Relaxed structures from a DFT study of the reaction H* + H* → H2(g) (recombinative desorption) at neighbouring atoms of two dimers in one row (Si-H and Si-H) on otherwise clean Si(001)-2×1, strained by +1.5% in its plane

They can include metastable forms and reference structures, such as a clean host or a free molecule. Learned potentials proposed many of the starting structures, and made any amorphous part.

A slab (H34Si112), relaxed in r2SCAN+rVV10 with the first 64 atoms held:
146
Lattice="15.6054 0 0 0 15.6054 0 0 0 22.5" pbc="T T F"
H 1.951 0.807 6
H 5.852 0.807 6
H 9.753 0.807 6
H 13.655 0.807 6
H 1.951 3.094 6
H 5.852 3.094 6
H 9.753 3.094 6
H 13.655 3.094 6
H 1.951 4.708 6
H 5.852 4.708 6
H 9.753 4.708 6
H 13.655 4.708 6
H 1.951 6.996 6
H 5.852 6.996 6
H 9.753 6.996 6
H 13.655 6.996 6
H 1.951 8.61 6
H 5.852 8.61 6
H 9.753 8.61 6
H 13.655 8.61 6
H 1.951 10.897 6
H 5.852 10.897 6
H 9.753 10.897 6
H 13.655 10.897 6
H 1.951 12.511 6
H 5.852 12.511 6
H 9.753 12.511 6
H 13.655 12.511 6
H 1.951 14.798 6
H 5.852 14.798 6
H 9.753 14.798 6
H 13.655 14.798 6
Si 1.951 1.951 6.955
Si 5.852 1.951 6.955
Si 9.753 1.951 6.955
Si 13.655 1.951 6.955
Si 1.951 5.852 6.955
Si 5.852 5.852 6.955
Si 9.753 5.852 6.955
Si 13.655 5.852 6.955
Si 1.951 9.753 6.955
Si 5.852 9.753 6.955
Si 9.753 9.753 6.955
Si 13.655 9.753 6.955
Si 1.951 13.655 6.955
Si 5.852 13.655 6.955
Si 9.753 13.655 6.955
Si 13.655 13.655 6.955
Si 0 1.951 8.3
Si 3.901 1.951 8.3
Si 7.803 1.951 8.3
Si 11.704 1.951 8.3
Si 0 5.852 8.3
Si 3.901 5.852 8.3
Si 7.803 5.852 8.3
Si 11.704 5.852 8.3
Si 0 9.753 8.3
Si 3.901 9.753 8.3
Si 7.803 9.753 8.3
Si 11.704 9.753 8.3
Si 0 13.655 8.3
Si 3.901 13.655 8.3
Si 7.803 13.655 8.3
Si 11.704 13.655 8.3
Si 3.957 0.002 9.632
Si 15.589 0.001 9.64
Si 3.92 3.902 9.647
Si 7.744 3.903 9.643
Si 11.716 3.901 9.647
Si 15.542 3.901 9.638
Si 3.965 7.801 9.634
Si 11.762 7.807 9.649
Si 15.593 7.801 9.642
Si 3.918 11.703 9.641
Si 7.745 11.701 9.639
Si 11.724 11.702 9.642
Si 15.546 11.703 9.635
Si 7.781 15.604 9.64
Si 11.759 15.603 9.642
Si 7.796 7.81 9.657
Si 1.981 0.002 10.877
Si 9.774 0.002 10.885
Si 1.917 3.902 10.878
Si 9.722 3.917 10.892
Si 1.988 7.799 10.877
Si 9.794 7.817 10.919
Si 1.919 11.703 10.876
Si 9.729 11.685 10.88
Si 5.868 0.011 11.074
Si 13.682 0.005 11.082
Si 5.829 3.909 11.094
Si 13.628 3.901 11.085
Si 5.873 7.793 11.083
Si 13.687 7.794 11.084
Si 5.826 11.696 11.084
Si 13.634 11.698 11.082
Si 1.948 1.951 12.186
Si 9.748 1.953 12.194
Si 1.953 5.851 12.19
Si 9.734 5.856 12.208
Si 1.955 9.751 12.182
Si 9.74 9.783 12.242
Si 9.754 13.639 12.165
Si 1.948 13.655 12.18
Si 5.847 1.952 12.483
Si 13.653 1.951 12.485
Si 13.653 5.846 12.486
Si 5.87 5.855 12.501
Si 5.842 9.741 12.477
Si 13.678 9.745 12.474
Si 5.822 13.663 12.454
Si 13.671 13.654 12.466
Si 3.782 1.85 13.712
Si 11.584 1.855 13.708
Si 0.114 2.054 13.715
Si 7.908 2.069 13.719
Si 0.115 5.745 13.714
Si 7.942 5.823 13.723
Si 11.589 5.942 13.712
Si 3.792 5.954 13.712
Si 3.783 9.644 13.711
Si 11.645 9.615 13.744
Si 7.893 9.705 13.709
Si 0.128 9.851 13.71
Si 0.121 13.552 13.71
Si 7.886 13.622 13.66
Si 11.6 13.738 13.671
Si 3.775 13.762 13.711
Si 0.998 0.002 14.437
Si 8.813 0.028 14.429
Si 2.905 3.905 14.44
Si 10.693 3.909 14.427
Si 0.999 7.794 14.441
Si 2.907 11.701 14.432
Si 10.891 11.664 14.477
Si 8.532 11.678 14.847
Si 8.578 7.782 14.914
Si 3.227 0.003 15.13
Si 0.675 3.9 15.131
Si 8.471 3.93 15.089
Si 3.226 7.798 15.128
Si 11.013 7.779 15.116
Si 0.679 11.702 15.122
Si 11.037 15.586 15.088
H 7.978 7.798 16.282
H 8.187 11.739 16.296

A slab (H34Si112), relaxed in r2SCAN+rVV10 with the first 64 atoms held:
146
Lattice="15.6054 0 0 0 15.6054 0 0 0 22.5" pbc="T T F"
H 1.951 0.807 6
H 5.852 0.807 6
H 9.753 0.807 6
H 13.655 0.807 6
H 1.951 3.094 6
H 5.852 3.094 6
H 9.753 3.094 6
H 13.655 3.094 6
H 1.951 4.708 6
H 5.852 4.708 6
H 9.753 4.708 6
H 13.655 4.708 6
H 1.951 6.996 6
H 5.852 6.996 6
H 9.753 6.996 6
H 13.655 6.996 6
H 1.951 8.61 6
H 5.852 8.61 6
H 9.753 8.61 6
H 13.655 8.61 6
H 1.951 10.897 6
H 5.852 10.897 6
H 9.753 10.897 6
H 13.655 10.897 6
H 1.951 12.511 6
H 5.852 12.511 6
H 9.753 12.511 6
H 13.655 12.511 6
H 1.951 14.798 6
H 5.852 14.798 6
H 9.753 14.798 6
H 13.655 14.798 6
Si 1.951 1.951 6.955
Si 5.852 1.951 6.955
Si 9.753 1.951 6.955
Si 13.655 1.951 6.955
Si 1.951 5.852 6.955
Si 5.852 5.852 6.955
Si 9.753 5.852 6.955
Si 13.655 5.852 6.955
Si 1.951 9.753 6.955
Si 5.852 9.753 6.955
Si 9.753 9.753 6.955
Si 13.655 9.753 6.955
Si 1.951 13.655 6.955
Si 5.852 13.655 6.955
Si 9.753 13.655 6.955
Si 13.655 13.655 6.955
Si 0 1.951 8.3
Si 3.901 1.951 8.3
Si 7.803 1.951 8.3
Si 11.704 1.951 8.3
Si 0 5.852 8.3
Si 3.901 5.852 8.3
Si 7.803 5.852 8.3
Si 11.704 5.852 8.3
Si 0 9.753 8.3
Si 3.901 9.753 8.3
Si 7.803 9.753 8.3
Si 11.704 9.753 8.3
Si 0 13.655 8.3
Si 3.901 13.655 8.3
Si 7.803 13.655 8.3
Si 11.704 13.655 8.3
Si 3.96 0.002 9.634
Si 7.787 0 9.644
Si 15.586 0.001 9.645
Si 3.921 3.901 9.645
Si 7.745 3.904 9.643
Si 11.717 3.901 9.645
Si 15.546 3.9 9.635
Si 3.962 7.801 9.635
Si 7.783 7.803 9.642
Si 11.754 7.805 9.645
Si 15.589 7.803 9.643
Si 3.921 11.704 9.643
Si 7.756 11.701 9.646
Si 11.726 11.703 9.642
Si 15.548 11.705 9.635
Si 11.756 15.603 9.647
Si 1.982 0.001 10.878
Si 1.919 3.901 10.877
Si 9.724 3.908 10.894
Si 1.984 7.802 10.878
Si 9.772 7.808 10.894
Si 1.921 11.705 10.877
Si 9.741 11.688 10.896
Si 9.776 15.597 10.899
Si 5.873 0.009 11.078
Si 13.677 0 11.092
Si 5.828 3.905 11.092
Si 13.632 3.896 11.078
Si 5.871 7.797 11.081
Si 13.678 7.804 11.083
Si 5.832 11.702 11.084
Si 13.638 11.71 11.08
Si 1.95 1.951 12.186
Si 9.748 1.95 12.198
Si 1.953 5.851 12.185
Si 9.721 5.86 12.193
Si 9.749 9.747 12.21
Si 1.954 9.754 12.183
Si 9.778 13.638 12.195
Si 1.951 13.656 12.184
Si 5.851 1.952 12.486
Si 13.657 1.954 12.486
Si 13.674 5.846 12.466
Si 5.86 5.854 12.492
Si 5.848 9.748 12.474
Si 13.673 9.759 12.47
Si 5.838 13.664 12.465
Si 13.656 13.654 12.488
Si 3.784 1.85 13.714
Si 11.59 1.859 13.715
Si 0.118 2.054 13.715
Si 7.912 2.064 13.726
Si 0.122 5.745 13.714
Si 7.929 5.807 13.717
Si 11.606 5.892 13.676
Si 3.788 5.955 13.71
Si 3.787 9.649 13.708
Si 7.912 9.746 13.691
Si 11.613 9.756 13.69
Si 0.124 9.86 13.71
Si 0.119 13.552 13.711
Si 7.905 13.617 13.674
Si 11.588 13.713 13.709
Si 3.783 13.763 13.712
Si 0.999 0.001 14.439
Si 8.825 0.028 14.432
Si 2.904 3.904 14.439
Si 10.668 3.889 14.439
Si 0.997 7.803 14.436
Si 2.91 11.705 14.434
Si 10.918 7.815 14.836
Si 10.96 11.721 14.795
Si 8.514 7.79 14.882
Si 8.567 11.69 14.884
Si 3.228 0.003 15.131
Si 0.675 3.9 15.134
Si 8.45 3.929 15.104
Si 3.224 7.802 15.121
Si 0.683 11.706 15.125
Si 11.043 15.595 15.077
H 8.028 7.806 16.293
H 8.054 11.717 16.283

A slab (H34Si112), relaxed in r2SCAN+rVV10 with the first 64 atoms held:
146
Lattice="15.6054 0 0 0 15.6054 0 0 0 25" pbc="T T F"
H 1.951 0.807 6
H 5.852 0.807 6
H 9.753 0.807 6
H 13.655 0.807 6
H 1.951 3.094 6
H 5.852 3.094 6
H 9.753 3.094 6
H 13.655 3.094 6
H 1.951 4.708 6
H 5.852 4.708 6
H 9.753 4.708 6
H 13.655 4.708 6
H 1.951 6.996 6
H 5.852 6.996 6
H 9.753 6.996 6
H 13.655 6.996 6
H 1.951 8.61 6
H 5.852 8.61 6
H 9.753 8.61 6
H 13.655 8.61 6
H 1.951 10.897 6
H 5.852 10.897 6
H 9.753 10.897 6
H 13.655 10.897 6
H 1.951 12.511 6
H 5.852 12.511 6
H 9.753 12.511 6
H 13.655 12.511 6
H 1.951 14.798 6
H 5.852 14.798 6
H 9.753 14.798 6
H 13.655 14.798 6
Si 1.951 1.951 6.955
Si 5.852 1.951 6.955
Si 9.753 1.951 6.955
Si 13.655 1.951 6.955
Si 1.951 5.852 6.955
Si 5.852 5.852 6.955
Si 9.753 5.852 6.955
Si 13.655 5.852 6.955
Si 1.951 9.753 6.955
Si 5.852 9.753 6.955
Si 9.753 9.753 6.955
Si 13.655 9.753 6.955
Si 1.951 13.655 6.955
Si 5.852 13.655 6.955
Si 9.753 13.655 6.955
Si 13.655 13.655 6.955
Si 0 1.951 8.3
Si 3.901 1.951 8.3
Si 7.803 1.951 8.3
Si 11.704 1.951 8.3
Si 0 5.852 8.3
Si 3.901 5.852 8.3
Si 7.803 5.852 8.3
Si 11.704 5.852 8.3
Si 0 9.753 8.3
Si 3.901 9.753 8.3
Si 7.803 9.753 8.3
Si 11.704 9.753 8.3
Si 0 13.655 8.3
Si 3.901 13.655 8.3
Si 7.803 13.655 8.3
Si 11.704 13.655 8.3
Si 3.957 0.002 9.632
Si 15.589 0.001 9.64
Si 3.92 3.902 9.647
Si 7.744 3.903 9.643
Si 11.716 3.901 9.647
Si 15.542 3.901 9.638
Si 3.965 7.801 9.634
Si 11.761 7.807 9.649
Si 15.594 7.801 9.642
Si 3.918 11.703 9.641
Si 7.745 11.701 9.639
Si 11.724 11.702 9.642
Si 15.546 11.703 9.635
Si 7.781 15.604 9.64
Si 11.759 15.603 9.642
Si 7.795 7.81 9.657
Si 1.981 0.002 10.877
Si 9.774 0.002 10.886
Si 1.917 3.902 10.878
Si 9.723 3.916 10.891
Si 1.988 7.799 10.877
Si 9.793 7.816 10.919
Si 1.919 11.703 10.876
Si 9.729 11.684 10.879
Si 5.868 0.011 11.074
Si 13.682 0.005 11.082
Si 5.829 3.909 11.094
Si 13.628 3.901 11.085
Si 5.873 7.794 11.083
Si 13.687 7.794 11.084
Si 5.826 11.696 11.084
Si 13.634 11.698 11.082
Si 1.948 1.951 12.186
Si 9.748 1.953 12.193
Si 1.953 5.851 12.19
Si 9.733 5.855 12.209
Si 1.954 9.751 12.182
Si 9.739 9.782 12.241
Si 9.754 13.638 12.166
Si 1.948 13.655 12.179
Si 5.848 1.952 12.483
Si 13.654 1.951 12.484
Si 13.653 5.846 12.486
Si 5.87 5.856 12.501
Si 5.841 9.741 12.477
Si 13.678 9.745 12.474
Si 5.822 13.663 12.455
Si 13.671 13.655 12.466
Si 3.782 1.85 13.712
Si 11.584 1.857 13.708
Si 0.115 2.055 13.715
Si 7.908 2.069 13.719
Si 0.115 5.745 13.714
Si 7.941 5.823 13.723
Si 11.589 5.942 13.712
Si 3.792 5.954 13.712
Si 3.782 9.644 13.712
Si 11.643 9.617 13.741
Si 7.893 9.706 13.708
Si 0.128 9.851 13.71
Si 0.121 13.552 13.71
Si 7.886 13.621 13.661
Si 11.601 13.739 13.671
Si 3.775 13.762 13.711
Si 0.998 0.003 14.437
Si 8.813 0.029 14.428
Si 2.904 3.905 14.44
Si 10.693 3.911 14.428
Si 0.998 7.795 14.442
Si 2.905 11.701 14.432
Si 10.892 11.666 14.477
Si 8.532 11.678 14.847
Si 8.575 7.782 14.913
Si 3.226 0.003 15.13
Si 0.675 3.9 15.131
Si 8.47 3.931 15.09
Si 3.226 7.798 15.128
Si 11.011 7.78 15.112
Si 0.677 11.703 15.123
Si 11.036 15.588 15.086
H 7.974 7.799 16.28
H 8.188 11.738 16.296

A slab (H34Si112), relaxed in r2SCAN+rVV10 with the first 64 atoms held:
146
Lattice="15.6054 0 0 0 15.6054 0 0 0 25" pbc="T T F"
H 1.951 0.807 6
H 5.852 0.807 6
H 9.753 0.807 6
H 13.655 0.807 6
H 1.951 3.094 6
H 5.852 3.094 6
H 9.753 3.094 6
H 13.655 3.094 6
H 1.951 4.708 6
H 5.852 4.708 6
H 9.753 4.708 6
H 13.655 4.708 6
H 1.951 6.996 6
H 5.852 6.996 6
H 9.753 6.996 6
H 13.655 6.996 6
H 1.951 8.61 6
H 5.852 8.61 6
H 9.753 8.61 6
H 13.655 8.61 6
H 1.951 10.897 6
H 5.852 10.897 6
H 9.753 10.897 6
H 13.655 10.897 6
H 1.951 12.511 6
H 5.852 12.511 6
H 9.753 12.511 6
H 13.655 12.511 6
H 1.951 14.798 6
H 5.852 14.798 6
H 9.753 14.798 6
H 13.655 14.798 6
Si 1.951 1.951 6.955
Si 5.852 1.951 6.955
Si 9.753 1.951 6.955
Si 13.655 1.951 6.955
Si 1.951 5.852 6.955
Si 5.852 5.852 6.955
Si 9.753 5.852 6.955
Si 13.655 5.852 6.955
Si 1.951 9.753 6.955
Si 5.852 9.753 6.955
Si 9.753 9.753 6.955
Si 13.655 9.753 6.955
Si 1.951 13.655 6.955
Si 5.852 13.655 6.955
Si 9.753 13.655 6.955
Si 13.655 13.655 6.955
Si 0 1.951 8.3
Si 3.901 1.951 8.3
Si 7.803 1.951 8.3
Si 11.704 1.951 8.3
Si 0 5.852 8.3
Si 3.901 5.852 8.3
Si 7.803 5.852 8.3
Si 11.704 5.852 8.3
Si 0 9.753 8.3
Si 3.901 9.753 8.3
Si 7.803 9.753 8.3
Si 11.704 9.753 8.3
Si 0 13.655 8.3
Si 3.901 13.655 8.3
Si 7.803 13.655 8.3
Si 11.704 13.655 8.3
Si 3.96 0.002 9.634
Si 7.787 0 9.644
Si 15.586 0.001 9.645
Si 3.921 3.901 9.645
Si 7.745 3.904 9.643
Si 11.717 3.901 9.645
Si 15.546 3.9 9.635
Si 3.962 7.801 9.635
Si 7.783 7.803 9.642
Si 11.754 7.805 9.645
Si 15.589 7.803 9.643
Si 3.921 11.704 9.643
Si 7.756 11.701 9.646
Si 11.726 11.703 9.642
Si 15.548 11.705 9.635
Si 11.756 15.603 9.647
Si 1.982 0.001 10.878
Si 1.919 3.901 10.877
Si 9.724 3.907 10.894
Si 1.984 7.802 10.878
Si 9.772 7.808 10.894
Si 1.921 11.705 10.877
Si 9.741 11.688 10.896
Si 9.776 15.597 10.899
Si 5.873 0.009 11.078
Si 13.677 0 11.092
Si 5.828 3.905 11.092
Si 13.632 3.896 11.078
Si 5.871 7.797 11.081
Si 13.678 7.804 11.083
Si 5.832 11.702 11.084
Si 13.638 11.71 11.08
Si 1.95 1.951 12.186
Si 9.748 1.95 12.198
Si 1.953 5.851 12.185
Si 9.721 5.86 12.193
Si 9.749 9.747 12.21
Si 1.954 9.754 12.183
Si 9.778 13.638 12.195
Si 1.951 13.656 12.184
Si 5.851 1.952 12.486
Si 13.657 1.954 12.486
Si 13.674 5.846 12.466
Si 5.86 5.854 12.492
Si 5.848 9.748 12.474
Si 13.673 9.759 12.47
Si 5.838 13.664 12.465
Si 13.656 13.654 12.488
Si 3.784 1.85 13.714
Si 11.59 1.859 13.715
Si 0.118 2.054 13.715
Si 7.912 2.064 13.726
Si 0.122 5.745 13.714
Si 7.929 5.807 13.717
Si 11.606 5.892 13.676
Si 3.788 5.955 13.71
Si 3.787 9.649 13.708
Si 7.912 9.746 13.691
Si 11.613 9.756 13.69
Si 0.124 9.86 13.71
Si 0.119 13.552 13.711
Si 7.905 13.617 13.674
Si 11.587 13.713 13.709
Si 3.783 13.763 13.712
Si 0.999 0.001 14.439
Si 8.825 0.029 14.432
Si 2.904 3.904 14.44
Si 10.669 3.889 14.439
Si 0.997 7.803 14.436
Si 2.91 11.705 14.434
Si 10.918 7.815 14.836
Si 10.96 11.721 14.795
Si 8.513 7.79 14.882
Si 8.567 11.69 14.884
Si 3.228 0.003 15.131
Si 0.675 3.9 15.134
Si 8.451 3.929 15.104
Si 3.224 7.802 15.121
Si 0.683 11.706 15.125
Si 11.043 15.595 15.077
H 8.028 7.806 16.293
H 8.054 11.717 16.283

A slab (H32Si112), relaxed in r2SCAN+rVV10 with the first 64 atoms held:
144
Lattice="15.6054 0 0 0 15.6054 0 0 0 25" pbc="T T F"
H 1.951 0.807 6
H 5.852 0.807 6
H 9.753 0.807 6
H 13.655 0.807 6
H 1.951 3.094 6
H 5.852 3.094 6
H 9.753 3.094 6
H 13.655 3.094 6
H 1.951 4.708 6
H 5.852 4.708 6
H 9.753 4.708 6
H 13.655 4.708 6
H 1.951 6.996 6
H 5.852 6.996 6
H 9.753 6.996 6
H 13.655 6.996 6
H 1.951 8.61 6
H 5.852 8.61 6
H 9.753 8.61 6
H 13.655 8.61 6
H 1.951 10.897 6
H 5.852 10.897 6
H 9.753 10.897 6
H 13.655 10.897 6
H 1.951 12.511 6
H 5.852 12.511 6
H 9.753 12.511 6
H 13.655 12.511 6
H 1.951 14.798 6
H 5.852 14.798 6
H 9.753 14.798 6
H 13.655 14.798 6
Si 1.951 1.951 6.955
Si 5.852 1.951 6.955
Si 9.753 1.951 6.955
Si 13.655 1.951 6.955
Si 1.951 5.852 6.955
Si 5.852 5.852 6.955
Si 9.753 5.852 6.955
Si 13.655 5.852 6.955
Si 1.951 9.753 6.955
Si 5.852 9.753 6.955
Si 9.753 9.753 6.955
Si 13.655 9.753 6.955
Si 1.951 13.655 6.955
Si 5.852 13.655 6.955
Si 9.753 13.655 6.955
Si 13.655 13.655 6.955
Si 0 1.951 8.3
Si 3.901 1.951 8.3
Si 7.803 1.951 8.3
Si 11.704 1.951 8.3
Si 0 5.852 8.3
Si 3.901 5.852 8.3
Si 7.803 5.852 8.3
Si 11.704 5.852 8.3
Si 0 9.753 8.3
Si 3.901 9.753 8.3
Si 7.803 9.753 8.3
Si 11.704 9.753 8.3
Si 0 13.655 8.3
Si 3.901 13.655 8.3
Si 7.803 13.655 8.3
Si 11.704 13.655 8.3
Si 3.96 0.002 9.634
Si 7.786 0.003 9.64
Si 11.763 0 9.641
Si 15.587 0.001 9.645
Si 3.92 3.901 9.645
Si 7.745 3.902 9.64
Si 11.721 3.899 9.641
Si 15.547 3.899 9.634
Si 3.961 7.801 9.637
Si 7.784 7.802 9.643
Si 11.748 7.804 9.648
Si 15.586 7.802 9.644
Si 3.92 11.704 9.645
Si 7.758 11.703 9.648
Si 11.722 11.705 9.644
Si 15.545 11.706 9.637
Si 1.983 0.001 10.878
Si 9.78 0.003 10.882
Si 1.919 3.9 10.878
Si 9.727 3.899 10.881
Si 1.981 7.801 10.878
Si 9.766 7.807 10.903
Si 1.919 11.705 10.879
Si 9.74 11.7 10.904
Si 5.874 0.009 11.076
Si 13.68 0 11.091
Si 5.828 3.902 11.09
Si 13.634 3.892 11.077
Si 5.874 7.795 11.085
Si 13.674 7.802 11.087
Si 5.833 11.704 11.087
Si 13.633 11.711 11.085
Si 1.952 1.95 12.187
Si 9.756 1.951 12.192
Si 9.723 5.847 12.185
Si 1.951 5.85 12.186
Si 1.952 9.752 12.184
Si 9.753 9.753 12.223
Si 1.95 13.656 12.185
Si 9.781 13.662 12.187
Si 5.852 1.949 12.485
Si 13.657 1.952 12.487
Si 5.854 5.848 12.493
Si 13.675 5.839 12.469
Si 5.833 9.748 12.479
Si 13.673 9.758 12.478
Si 5.832 13.667 12.468
Si 13.652 13.659 12.493
Si 3.786 1.848 13.715
Si 11.594 1.841 13.723
Si 0.12 2.054 13.716
Si 7.917 2.059 13.72
Si 0.122 5.74 13.717
Si 7.924 5.75 13.712
Si 11.602 5.858 13.669
Si 3.783 5.955 13.712
Si 3.777 9.646 13.716
Si 11.614 9.748 13.704
Si 7.893 9.762 13.704
Si 0.125 9.857 13.714
Si 0.117 13.556 13.713
Si 7.903 13.647 13.673
Si 3.78 13.763 13.715
Si 11.582 13.757 13.713
Si 1.005 0.001 14.439
Si 8.846 0.041 14.438
Si 2.902 3.901 14.438
Si 10.665 3.859 14.441
Si 0.999 7.798 14.437
Si 2.91 11.706 14.441
Si 8.584 7.769 14.714
Si 10.92 11.739 14.713
Si 10.897 7.793 14.792
Si 8.606 11.714 14.801
Si 3.233 0.003 15.137
Si 11.065 -0.001 15.138
Si 0.675 3.896 15.141
Si 8.444 3.901 15.134
Si 3.225 7.798 15.135
Si 0.682 11.708 15.122
